Relaxed structures from a DFT study of interstitial H in amorphous InGaZnO4 (cooled at 3 K/ps)

They can include metastable forms and reference structures, such as a clean host or a free molecule. Learned potentials proposed many of the starting structures, and made any amorphous part.

A periodic cell (Ga24HIn24O96Zn24, charge +1), relaxed in HSE06:
169
Lattice="12.8775 0 0 0 12.8775 0 0 0 12.8775" pbc="T T T"
O 5.49 1.427 0.393
O 5.279 4.375 0.356
O 10.724 10.726 0.525
O 10.013 1.106 0.625
O 8.376 8.906 0.612
O 11.102 7.211 0.659
O 1.259 10.13 0.745
Zn 11.763 0.54 0.91
In 3.279 4.76 1.044
Zn 9.197 12.179 0.99
O 5.87 8.529 1.087
In 3.42 11.173 1.1
Ga 7.607 7.259 1.228
Zn 10.268 8.909 1.162
O 9.717 4.493 1.252
O 0.621 1.333 1.446
Zn 12.437 10.691 1.43
O 5.545 11.587 1.442
In 2.189 8.223 1.47
In 8.827 2.513 1.748
O 3.549 6.684 1.709
Ga 6.035 0.473 1.84
In 7.024 10.179 1.8
O 1.442 4.234 1.869
Ga 10.482 6.015 1.907
O 7.817 0.631 2.17
Zn 6.066 4.644 2.179
O 9.175 7.251 2.506
O 6.614 6.436 2.551
O 0.705 7.502 2.622
O 3.556 9.384 2.618
O 8.741 11.036 2.552
O 11.875 12.275 2.623
Ga 0.923 2.689 2.676
O 7.174 3.279 2.77
O 11.552 9.438 2.816
O 2.578 11.999 2.751
In 4.978 7.753 2.881
Zn 0.619 5.609 2.978
Zn 0.874 12.75 2.963
O 4.231 4.217 3.068
O 11.573 5.444 3.238
O 5.17 1.049 3.343
Ga 4.151 2.492 3.634
O 2.355 2.072 3.747
O 9.828 2.626 3.708
In 10.499 10.954 3.725
Ga 12.832 8.61 3.822
O 6.701 9.047 3.758
O 12.451 2.731 3.938
Zn 8.109 12.647 3.864
Zn 11.164 1.18 4.16
Ga 10.891 4.12 4.325
In 8.485 7.942 4.284
In 2.946 10.714 4.279
Zn 3.51 5.326 4.609
O 1.639 5.591 4.633
O 1.096 9.861 4.619
O 6.537 11.784 4.598
In 7.891 3.335 4.652
O 9.856 12.66 4.702
O 4.691 6.945 4.818
O 0.731 0.131 4.889
O 9.238 4.878 4.944
O 9.511 9.581 5.037
Ga 6.175 10.126 5.205
Ga 2.251 1.115 5.375
In 5.603 0.514 5.471
O 4.382 2.257 5.514
O 12.504 7.877 5.492
O 7.61 1.474 5.586
O 4.362 9.917 5.582
O 3.454 12.557 5.555
O 6.339 4.517 5.65
Ga 1.005 6.699 5.874
Zn 12.789 2.721 6.034
O 11.728 4.298 6.007
Ga 6.041 6.311 5.963
O 7.757 7.11 6.015
O 11.348 1.306 6.304
O 11.831 10.645 6.325
Zn 3.934 8.187 6.421
Ga 0.557 9.443 6.434
Ga 5.028 3.585 6.6
O 3.775 4.885 6.579
In 9.333 0.882 6.663
Zn 8.907 5.502 6.668
O 2.043 8.061 6.666
Ga 10.032 10.263 6.662
In 12.651 12.579 6.659
O 1.456 1.94 6.823
O 6.9 9.897 6.882
O 1.456 11.018 7.25
O 5.419 7.317 7.398
O 0.679 5.824 7.483
In 3.432 11.783 7.512
O 9.475 11.853 7.455
O 5.608 12.662 7.484
Ga 11.831 5.148 7.618
Zn 7.696 8.319 7.699
O 5.784 2.768 8.021
Zn 2.525 5.041 7.997
O 10.3 6.137 7.956
O 9.511 9.158 8.034
O 9.081 2.505 8.104
O 7.749 5.005 8.196
Ga 6.226 11.021 8.172
O 0.061 8.838 8.315
O 0.103 0.103 8.74
Zn 1.314 7.389 8.722
O 4.517 10.46 8.729
O 3.252 0.504 8.815
Ga 7.423 3.271 8.782
Zn 1.724 1.671 8.853
O 11.951 3.809 8.894
In 0.446 10.891 9.108
In 5.254 1.096 9.233
O 3.096 6.619 9.178
Ga 10.256 3.25 9.313
O 2.323 3.662 9.334
In 5.247 6.731 9.349
In 11.095 8.622 9.297
Ga 9.362 11.396 9.295
Ga 8.944 6.107 9.367
O 7.479 11.47 9.378
O 7.474 7.374 9.458
O 11.29 10.745 9.54
O 9.908 0.071 10.116
O 7.095 2.031 10.183
O 5.299 4.825 10.25
O 9.242 4.525 10.259
O 0.576 6.277 10.261
In 11.864 0.781 10.404
O 10.01 7.335 10.507
O 1.863 10.448 10.474
Zn 3.781 10.899 10.526
Ga 3.713 3.897 10.574
In 0.51 4.122 10.622
O 0.741 1.991 10.811
O 5.069 12.435 10.831
O 10.561 2.392 10.926
O 4.399 2.246 10.962
O 9.266 10.21 10.958
Zn 2.614 6.593 11.123
Zn 6.706 11.42 11.207
In 8.202 8.349 11.324
O 12.341 9.007 11.314
O 6.444 9.508 11.293
O 4.669 7.213 11.398
In 8.72 1.154 11.452
Zn 11.263 10.755 11.577
H 8.856 10.865 11.583
O 2.632 4.701 11.874
In 12.231 6.899 11.855
Ga 1.219 9.464 11.866
O 11.956 4.805 11.993
Zn 5.887 5.725 11.998
Ga 4.336 0.745 12.057
O 12.456 12.537 12.068
Zn 6.255 2.889 12.178
In 9.989 4.112 12.155
Ga 5.127 8.757 12.282
O 3.723 9.922 12.319
O 8.053 12.219 12.289
Zn 1.218 0.838 12.395
O 7.581 6.546 12.403
O 1.615 7.707 12.382
O 8.168 2.877 12.578
O 2.873 12.824 12.7

A periodic cell (Ga24HIn24O96Zn24, charge -1), relaxed in r2SCAN:
169
Lattice="12.8775 0 0 0 12.8775 0 0 0 12.8775" pbc="T T T"
O 5.619 1.379 0.334
O 5.335 4.382 0.346
O 10.715 10.749 0.518
O 10.02 1.102 0.642
O 8.406 8.925 0.591
O 11.133 7.223 0.664
O 1.258 10.137 0.741
Zn 11.774 0.573 0.926
In 3.277 4.661 1.047
Zn 9.212 12.148 0.98
O 5.904 8.498 1.095
In 3.417 11.16 1.105
Ga 7.631 7.268 1.22
Zn 10.293 8.918 1.173
H 3.457 2.518 1.35
O 9.772 4.486 1.281
In 2.219 8.197 1.429
Zn 12.449 10.765 1.398
O 0.619 1.345 1.465
O 5.545 11.569 1.477
O 3.588 6.652 1.641
Ga 6.091 0.451 1.825
In 8.842 2.513 1.765
In 7.042 10.173 1.823
O 1.353 4.292 1.853
Ga 10.514 6.027 1.911
O 7.846 0.64 2.244
Zn 6.054 4.669 2.203
O 9.21 7.284 2.485
O 6.675 6.446 2.594
O 0.754 7.508 2.643
O 3.56 9.37 2.631
O 8.765 11.033 2.57
Ga 0.876 2.736 2.67
O 7.185 3.302 2.741
O 2.571 12.022 2.741
O 11.878 12.306 2.675
O 11.589 9.454 2.779
Ga 3.947 2.414 2.919
In 4.974 7.715 2.894
Zn 0.61 5.631 3.005
Zn 0.889 12.808 3.027
O 4.274 4.254 3.104
O 5.144 1.104 3.279
O 11.563 5.489 3.294
O 2.312 2.164 3.745
O 9.801 2.6 3.748
Ga 12.858 8.631 3.81
O 6.682 9.032 3.775
In 10.526 10.933 3.761
O 12.396 2.742 3.926
Zn 8.105 12.623 3.911
Zn 11.149 1.16 4.168
Ga 10.865 4.116 4.325
In 8.449 7.863 4.285
In 2.953 10.729 4.285
Zn 3.507 5.205 4.621
O 1.094 9.883 4.632
O 6.494 11.767 4.567
In 7.844 3.303 4.651
O 1.636 5.55 4.659
O 4.657 6.905 4.832
O 9.844 12.635 4.75
O 0.827 0.247 4.928
O 9.195 4.892 4.9
O 9.476 9.551 5.009
Ga 6.178 10.113 5.231
In 5.538 0.533 5.398
Ga 2.42 1.268 5.419
O 12.504 7.876 5.477
O 3.451 12.508 5.515
O 7.584 1.424 5.577
O 4.362 9.898 5.623
O 4.217 2.129 5.66
O 6.289 4.434 5.664
Ga 1.002 6.69 5.874
Zn 12.803 2.704 6.01
O 11.701 4.261 6.007
Ga 5.982 6.231 5.995
O 7.705 7.047 6.019
O 11.815 10.667 6.238
O 11.349 1.289 6.312
Zn 3.92 8.153 6.416
Ga 0.527 9.435 6.45
Ga 4.954 3.487 6.603
O 3.797 4.893 6.613
Ga 10.033 10.222 6.64
In 12.716 12.591 6.645
In 9.323 0.833 6.68
Zn 8.864 5.435 6.654
O 2.032 8.053 6.678
O 1.482 2.031 6.845
O 6.938 9.882 6.901
O 1.465 11.015 7.224
O 5.413 7.316 7.403
O 0.666 5.813 7.485
In 3.478 11.739 7.475
O 9.447 11.782 7.501
O 5.613 12.613 7.456
Ga 11.828 5.105 7.619
Zn 7.726 8.267 7.677
O 10.256 6.011 7.924
O 9.596 8.96 7.871
O 5.775 2.739 8.045
Zn 2.51 5.041 8.002
O 9.06 2.468 8.109
O 7.692 4.998 8.183
Ga 6.236 10.993 8.197
O 0.037 8.865 8.326
O 0.184 0.177 8.731
Zn 1.269 7.398 8.735
O 4.531 10.405 8.744
O 3.249 0.453 8.81
Zn 1.74 1.663 8.835
Ga 7.402 3.277 8.813
O 11.962 3.77 8.903
In 0.54 10.928 9.119
In 5.265 1.04 9.232
O 3.08 6.621 9.178
Ga 10.261 3.204 9.307
O 2.336 3.642 9.322
Ga 8.969 6.07 9.357
In 5.253 6.718 9.35
In 11.011 8.781 9.401
Ga 9.309 11.387 9.357
O 7.44 11.539 9.419
O 7.522 7.356 9.454
O 11.422 10.925 9.536
O 9.889 0.02 10.22
O 7.086 2.047 10.225
O 9.185 4.456 10.235
O 5.321 4.8 10.249
O 0.575 6.254 10.254
In 11.883 0.729 10.42
O 10.116 7.188 10.517
O 1.917 10.414 10.5
Ga 3.724 3.875 10.568
In 0.53 4.099 10.644
O 9.44 9.935 10.599
Zn 3.833 10.872 10.551
O 5.104 12.395 10.846
O 0.76 1.981 10.856
O 10.573 2.363 10.929
O 4.386 2.217 10.958
Zn 2.6 6.587 11.12
In 8.255 8.37 11.304
O 12.29 9.022 11.326
O 6.458 9.496 11.268
Zn 6.809 11.389 11.287
O 4.692 7.195 11.398
In 8.699 1.162 11.497
Zn 11.098 10.78 11.544
In 12.096 6.877 11.747
O 2.628 4.691 11.855
Ga 1.163 9.459 11.864
O 11.936 4.779 11.991
Zn 5.924 5.723 11.998
Ga 4.379 0.723 12.068
O 12.493 12.546 12.13
Zn 6.271 2.911 12.154
In 9.969 4.108 12.152
Ga 5.163 8.737 12.286
O 3.765 9.901 12.345
Zn 1.252 0.858 12.431
O 7.628 6.54 12.396
O 1.623 7.718 12.351
O 7.923 12.348 12.438
O 8.185 2.918 12.602
O 2.898 12.812 12.701

A periodic cell (Ga24HIn24O96Zn24, charge -1), relaxed in HSE06:
169
Lattice="12.8775 0 0 0 12.8775 0 0 0 12.8775" pbc="T T T"
O 5.591 1.363 0.365
O 5.329 4.414 0.37
O 10.706 10.744 0.513
O 10.017 1.116 0.649
O 8.399 8.921 0.601
O 11.111 7.198 0.656
O 1.255 10.134 0.736
Zn 11.773 0.59 0.935
Zn 9.197 12.166 0.956
In 3.271 4.669 1.069
O 5.892 8.511 1.09
In 3.412 11.163 1.1
O 9.749 4.473 1.246
Ga 7.618 7.277 1.218
Zn 10.294 8.905 1.161
H 3.452 2.541 1.365
In 2.207 8.195 1.438
Zn 12.443 10.767 1.382
O 0.621 1.361 1.478
O 5.538 11.562 1.508
O 3.568 6.65 1.667
Ga 6.076 0.44 1.848
In 8.834 2.509 1.757
In 7.034 10.171 1.812
O 1.358 4.305 1.877
Ga 10.484 6.006 1.902
O 7.83 0.653 2.247
Zn 6.045 4.682 2.236
O 9.192 7.264 2.499
O 8.742 11.048 2.548
O 6.651 6.468 2.578
O 0.736 7.532 2.646
O 3.55 9.363 2.62
Ga 0.884 2.746 2.679
O 7.203 3.323 2.742
O 2.566 11.997 2.739
O 11.883 12.311 2.669
O 11.587 9.467 2.782
Ga 3.947 2.421 2.942
In 4.962 7.724 2.884
Zn 0.591 5.653 3.013
Zn 0.899 12.823 3.033
O 4.271 4.255 3.124
O 5.144 1.114 3.298
O 11.542 5.456 3.268
O 9.81 2.586 3.723
In 10.499 10.948 3.705
O 2.312 2.156 3.755
Ga 12.858 8.656 3.82
O 6.699 9.05 3.766
O 12.404 2.733 3.928
Zn 8.097 12.635 3.91
Zn 11.148 1.147 4.157
Ga 10.871 4.094 4.325
In 8.461 7.917 4.28
In 2.955 10.725 4.283
In 7.85 3.288 4.646
Zn 3.495 5.224 4.63
O 1.105 9.89 4.647
O 6.499 11.781 4.595
O 1.629 5.59 4.659
O 9.841 12.617 4.741
O 4.673 6.908 4.822
O 0.842 0.235 4.938
O 9.206 4.833 4.926
O 9.511 9.574 5
Ga 6.173 10.119 5.221
In 5.54 0.535 5.413
Ga 2.426 1.258 5.426
O 12.51 7.896 5.48
O 3.456 12.498 5.533
O 7.598 1.428 5.582
O 4.367 9.876 5.575
O 4.222 2.121 5.666
O 6.295 4.438 5.662
Ga 1 6.71 5.887
Zn 12.803 2.683 5.997
O 11.723 4.257 6
Ga 6.003 6.239 5.973
O 7.722 7.056 5.991
O 11.356 1.262 6.294
O 11.853 10.679 6.293
Zn 3.927 8.149 6.401
Ga 0.545 9.443 6.464
Ga 4.956 3.494 6.592
O 3.777 4.872 6.609
Zn 8.877 5.445 6.65
Ga 10.07 10.243 6.632
In 9.339 0.823 6.663
O 2.037 8.062 6.679
In 12.741 12.598 6.657
O 1.473 1.998 6.853
O 6.911 9.873 6.898
O 1.48 11.023 7.255
O 5.41 7.283 7.398
O 0.663 5.823 7.49
In 3.466 11.785 7.502
O 9.463 11.791 7.502
O 5.611 12.628 7.463
Ga 11.834 5.1 7.608
Zn 7.749 8.277 7.669
O 9.614 8.976 7.85
O 10.269 6.01 7.921
O 5.777 2.747 8.03
Zn 2.512 5.041 8.014
O 9.098 2.452 8.086
O 7.729 4.967 8.184
Ga 6.225 11.003 8.185
O 0.041 8.858 8.337
O 0.165 0.158 8.749
O 4.516 10.437 8.732
O 3.267 0.489 8.826
Ga 7.429 3.237 8.762
Zn 1.257 7.386 8.754
Zn 1.73 1.666 8.851
O 11.969 3.777 8.899
In 0.526 10.912 9.121
In 5.284 1.06 9.232
O 3.07 6.622 9.186
Ga 10.274 3.205 9.295
O 2.338 3.65 9.347
In 5.233 6.717 9.342
Ga 8.976 6.052 9.351
O 7.539 7.343 9.437
In 11.007 8.772 9.386
Ga 9.313 11.372 9.35
O 7.447 11.516 9.398
O 11.42 10.892 9.539
O 7.125 1.988 10.144
O 9.221 4.453 10.237
O 5.3 4.826 10.254
O 0.574 6.245 10.288
O 9.912 12.831 10.289
In 11.887 0.715 10.442
O 10.126 7.184 10.499
O 1.89 10.426 10.513
Zn 3.813 10.888 10.545
Ga 3.728 3.879 10.586
In 0.526 4.097 10.644
O 9.428 9.902 10.579
O 5.104 12.41 10.832
O 0.75 1.988 10.855
O 10.559 2.331 10.9
O 4.442 2.243 10.984
Zn 2.598 6.577 11.133
In 8.241 8.356 11.293
O 12.281 8.992 11.334
O 6.474 9.496 11.275
Zn 6.805 11.391 11.261
O 4.701 7.223 11.376
In 8.673 1.148 11.46
Zn 11.057 10.757 11.534
In 12.037 6.853 11.724
O 2.643 4.688 11.878
Ga 1.146 9.45 11.866
O 11.921 4.757 11.973
Zn 5.904 5.742 11.997
Ga 4.385 0.724 12.059
In 9.976 4.054 12.141
O 12.501 12.567 12.153
Zn 6.245 2.919 12.258
Ga 5.163 8.755 12.278
O 3.795 9.944 12.336
Zn 1.254 0.863 12.444
O 7.61 6.563 12.393
O 1.675 7.746 12.356
O 7.899 12.361 12.426
O 8.17 2.887 12.578
O 2.908 12.825 12.704

A periodic cell (Ga24HIn24O96Zn24, charge -1), relaxed in r2SCAN:
169
Lattice="12.8775 0 0 0 12.8775 0 0 0 12.8775" pbc="T T T"
O 5.459 1.554 0.332
O 5.273 4.469 0.397
O 10.681 10.732 0.507
O 9.973 1.139 0.632
O 8.401 8.99 0.637
O 11.147 7.252 0.653
O 1.269 10.139 0.708
Zn 11.729 0.625 0.924
Zn 9.213 12.158 0.943
In 3.255 4.79 0.974
O 5.895 8.507 1.052
In 3.415 11.175 1.059
Zn 10.299 8.923 1.198
O 9.682 4.531 1.27
Ga 7.659 7.324 1.262
Zn 12.435 10.755 1.334
In 2.199 8.228 1.412
O 5.515 11.638 1.415
O 0.602 1.335 1.491
Ga 6.034 0.544 1.743
O 3.552 6.692 1.73
In 8.781 2.562 1.756
In 7.009 10.242 1.768
O 1.42 4.262 1.86
Ga 10.508 6.038 1.869
O 7.784 0.706 2.209
Zn 6.044 4.709 2.196
O 9.236 7.318 2.502
O 6.681 6.48 2.609
O 0.723 7.521 2.607
O 3.573 9.404 2.603
O 8.731 11.1 2.558
O 11.833 12.295 2.593
Ga 0.915 2.716 2.682
O 2.543 11.999 2.723
O 7.124 3.327 2.799
O 11.582 9.477 2.789
In 4.99 7.772 2.881
Zn 0.832 12.72 2.938
Zn 0.614 5.637 2.969
O 4.215 4.265 3.062
O 11.567 5.482 3.238
O 5.13 1.055 3.273
Ga 4.175 2.534 3.613
O 2.367 2.111 3.722
O 9.802 2.674 3.733
In 10.509 10.982 3.73
Ga 12.846 8.63 3.805
O 6.674 9.069 3.75
O 12.426 2.753 3.932
Zn 8.107 12.678 3.86
Zn 11.126 1.221 4.185
Ga 10.863 4.176 4.333
In 8.462 7.928 4.283
In 2.957 10.708 4.254
Zn 3.476 5.349 4.578
O 1.598 5.609 4.637
O 1.106 9.867 4.629
O 6.531 11.767 4.568
In 7.86 3.357 4.681
O 9.845 12.692 4.736
O 4.652 6.985 4.837
O 0.687 0.142 4.855
O 9.205 4.937 4.954
O 9.451 9.625 5.004
Ga 6.177 10.124 5.224
Ga 2.234 1.105 5.3
In 5.593 0.512 5.406
O 4.422 2.267 5.492
O 12.498 7.895 5.483
O 3.449 12.562 5.487
O 7.582 1.462 5.552
O 6.292 4.544 5.646
O 4.351 9.945 5.654
Ga 1.005 6.72 5.901
Zn 12.792 2.764 5.998
O 11.762 4.358 5.983
Ga 5.995 6.339 5.983
O 7.705 7.144 6.024
O 11.798 10.703 6.209
O 11.32 1.37 6.333
Ga 0.511 9.467 6.442
O 3.655 4.824 6.498
Zn 3.93 8.204 6.529
Ga 4.993 3.602 6.62
Ga 10.02 10.296 6.628
In 9.279 0.926 6.722
O 1.474 1.983 6.724
Zn 8.775 5.464 6.696
O 2.035 8.076 6.706
In 12.616 12.621 6.657
O 6.912 9.89 6.902
O 1.439 11.07 7.206
In 3.468 11.742 7.442
O 5.625 12.643 7.438
O 0.687 5.86 7.532
O 5.353 7.238 7.478
O 9.454 11.856 7.506
Ga 11.826 5.148 7.633
Zn 7.773 8.336 7.698
Zn 2.415 4.823 7.933
O 10.234 6.042 7.9
O 9.608 9.049 7.881
O 8.945 2.585 8.066
O 5.665 2.901 8.141
O 7.532 5.161 8.187
Ga 6.229 11.013 8.197
O 12.876 8.925 8.29
O 0.145 0.245 8.736
O 3.25 0.472 8.742
Zn 1.684 1.593 8.72
O 4.522 10.447 8.727
Zn 1.247 7.485 8.8
O 11.875 3.789 8.886
Ga 7.221 3.528 9.134
In 0.544 10.974 9.115
In 5.263 1.082 9.19
Ga 10.17 3.209 9.257
O 1.995 3.456 9.27
In 5.679 6.3 9.322
O 3.721 5.417 9.406
Ga 9.054 6.163 9.38
In 11.028 8.841 9.408
Ga 9.314 11.411 9.362
O 7.44 11.516 9.422
O 7.631 7.439 9.479
O 11.427 10.99 9.522
H 2.607 7.906 9.625
O 7.054 1.929 10.196
O 9.096 4.495 10.17
O 0.576 6.186 10.238
O 9.854 0.037 10.254
Ga 3.464 3.87 10.424
In 11.822 0.766 10.464
O 6.195 4.557 10.493
O 10.193 7.227 10.522
Zn 3.832 10.898 10.532
O 9.481 9.968 10.618
O 1.895 10.612 10.556
In 0.376 4.064 10.669
O 5.068 12.453 10.834
O 4.302 2.307 10.86
O 10.47 2.412 10.904
Zn 2.688 6.625 10.915
O 0.583 1.995 11.059
O 4.834 7.09 11.309
O 12.36 9.046 11.284
O 6.478 9.53 11.296
Zn 6.766 11.432 11.281
In 8.289 8.44 11.355
In 8.638 1.185 11.508
Zn 11.161 10.818 11.55
In 12.151 6.904 11.747
O 2.552 4.686 11.842
Ga 1.255 9.446 11.812
Ga 4.32 0.814 12.008
Zn 6.192 3.033 12.011
O 11.818 4.826 12.001
In 9.847 4.171 12.123
Zn 6.098 5.748 12.102
Ga 5.159 8.677 12.205
O 12.425 12.509 12.157
O 1.682 7.696 12.315
O 3.758 9.86 12.298
Zn 1.203 0.814 12.463
O 7.793 6.581 12.457
O 7.846 12.384 12.473
O 8.102 2.953 12.595
O 2.888 12.859 12.709

A periodic cell (Ga24HIn24O96Zn24, charge -1), relaxed in HSE06:
169
Lattice="12.8775 0 0 0 12.8775 0 0 0 12.8775" pbc="T T T"
O 5.458 1.546 0.333
O 5.264 4.474 0.398
O 10.674 10.722 0.498
O 9.976 1.143 0.641
O 11.124 7.23 0.648
O 8.392 8.989 0.648
O 1.268 10.129 0.701
Zn 11.732 0.617 0.927
Zn 9.2 12.166 0.924
In 3.254 4.8 0.985
O 5.883 8.525 1.051
In 3.418 11.18 1.053
O 9.677 4.518 1.246
Zn 10.295 8.911 1.187
Ga 7.647 7.333 1.263
Zn 12.431 10.738 1.32
In 2.193 8.227 1.419
O 5.514 11.638 1.431
O 0.604 1.347 1.501
Ga 6.029 0.544 1.748
O 3.537 6.69 1.748
In 8.783 2.556 1.752
In 6.999 10.241 1.76
O 1.434 4.268 1.885
Ga 10.484 6.023 1.868
O 7.775 0.716 2.211
Zn 6.035 4.699 2.203
O 9.212 7.297 2.518
O 8.712 11.108 2.54
O 6.648 6.485 2.576
O 0.716 7.541 2.613
O 3.567 9.393 2.596
O 11.852 12.272 2.57
Ga 0.923 2.721 2.69
O 2.541 11.971 2.72
O 7.153 3.345 2.8
O 11.572 9.474 2.795
In 4.983 7.773 2.872
Zn 0.841 12.729 2.937
Zn 0.606 5.654 2.98
O 4.212 4.249 3.071
O 11.555 5.461 3.222
O 5.136 1.061 3.278
Ga 4.17 2.526 3.63
O 2.367 2.1 3.737
O 9.815 2.666 3.715
O 6.686 9.079 3.744
In 10.49 10.994 3.678
Ga 12.844 8.646 3.815
O 12.436 2.749 3.937
Zn 8.104 12.689 3.861
Zn 11.122 1.221 4.196
In 2.957 10.691 4.246
Ga 10.87 4.163 4.335
In 8.477 7.984 4.282
Zn 3.476 5.353 4.583
O 1.604 5.646 4.641
O 1.109 9.873 4.639
O 6.538 11.776 4.59
In 7.869 3.343 4.676
O 9.854 12.675 4.722
O 4.672 6.98 4.827
O 0.677 0.13 4.855
O 9.218 4.883 4.98
O 9.484 9.65 4.998
Ga 6.171 10.129 5.215
Ga 2.221 1.08 5.298
In 5.598 0.514 5.411
O 7.601 1.458 5.548
O 4.451 2.265 5.497
O 12.506 7.91 5.489
O 3.447 12.555 5.496
O 4.355 9.926 5.612
O 6.312 4.546 5.656
Ga 1.009 6.739 5.914
Zn 12.784 2.749 5.995
O 11.78 4.358 5.981
Ga 6.017 6.343 5.967
O 7.723 7.153 5.998
O 11.316 1.35 6.329
O 11.829 10.715 6.266
O 3.652 4.8 6.496
Zn 3.939 8.199 6.518
Ga 0.524 9.474 6.455
Ga 5.01 3.608 6.618
Ga 10.048 10.32 6.625
In 9.284 0.923 6.723
O 1.453 1.936 6.727
Zn 8.791 5.477 6.693
O 2.042 8.09 6.704
In 12.63 12.63 6.669
O 6.886 9.888 6.9
O 1.449 11.08 7.232
O 5.62 12.666 7.441
O 0.69 5.868 7.538
O 5.358 7.208 7.471
In 3.455 11.782 7.457
O 9.462 11.867 7.511
Ga 11.832 5.149 7.627
Zn 7.788 8.348 7.689
Zn 2.431 4.834 7.947
O 10.244 6.042 7.904
O 9.619 9.064 7.862
O 8.965 2.558 8.067
O 5.671 2.912 8.144
O 7.564 5.155 8.196
Ga 6.218 11.031 8.182
O 12.873 8.921 8.3
O 3.257 0.502 8.746
Zn 1.671 1.596 8.732
O 4.509 10.48 8.711
O 0.13 0.232 8.752
Zn 1.221 7.478 8.827
O 11.871 3.795 8.882
Ga 7.216 3.537 9.143
In 0.53 10.962 9.116
In 5.261 1.104 9.189
Ga 10.173 3.209 9.249
O 1.988 3.465 9.283
In 5.68 6.304 9.324
O 3.735 5.407 9.421
Ga 9.047 6.149 9.374
In 11.017 8.84 9.396
Ga 9.31 11.406 9.362
O 7.44 11.513 9.403
O 7.633 7.436 9.467
O 11.426 10.967 9.53
H 2.613 7.887 9.617
O 7.059 1.932 10.185
O 9.117 4.489 10.176
O 0.558 6.181 10.268
O 9.87 12.865 10.312
Ga 3.447 3.871 10.44
In 11.825 0.757 10.48
O 6.218 4.578 10.491
O 10.191 7.227 10.501
Zn 3.813 10.91 10.524
O 9.467 9.945 10.598
O 1.875 10.593 10.551
In 0.361 4.064 10.661
O 5.061 12.472 10.817
O 4.31 2.322 10.867
O 10.462 2.387 10.882
Zn 2.694 6.624 10.936
O 0.571 2.004 11.059
O 4.848 7.111 11.298
In 8.272 8.437 11.348
O 12.351 9.015 11.289
O 6.488 9.538 11.303
Zn 6.756 11.443 11.258
In 8.629 1.176 11.493
Zn 11.134 10.811 11.54
In 12.085 6.884 11.724
Ga 1.238 9.432 11.812
O 2.562 4.688 11.862
Ga 4.325 0.82 12.003
Zn 6.192 3.037 12.025
O 11.802 4.808 11.984
In 9.856 4.123 12.117
Zn 6.084 5.759 12.103
Ga 5.161 8.695 12.201
O 12.432 12.519 12.164
O 1.734 7.718 12.323
O 3.788 9.901 12.292
Zn 1.203 0.825 12.471
O 7.772 6.612 12.454
O 7.833 12.393 12.459
O 8.11 2.93 12.587
O 2.895 12.872 12.711
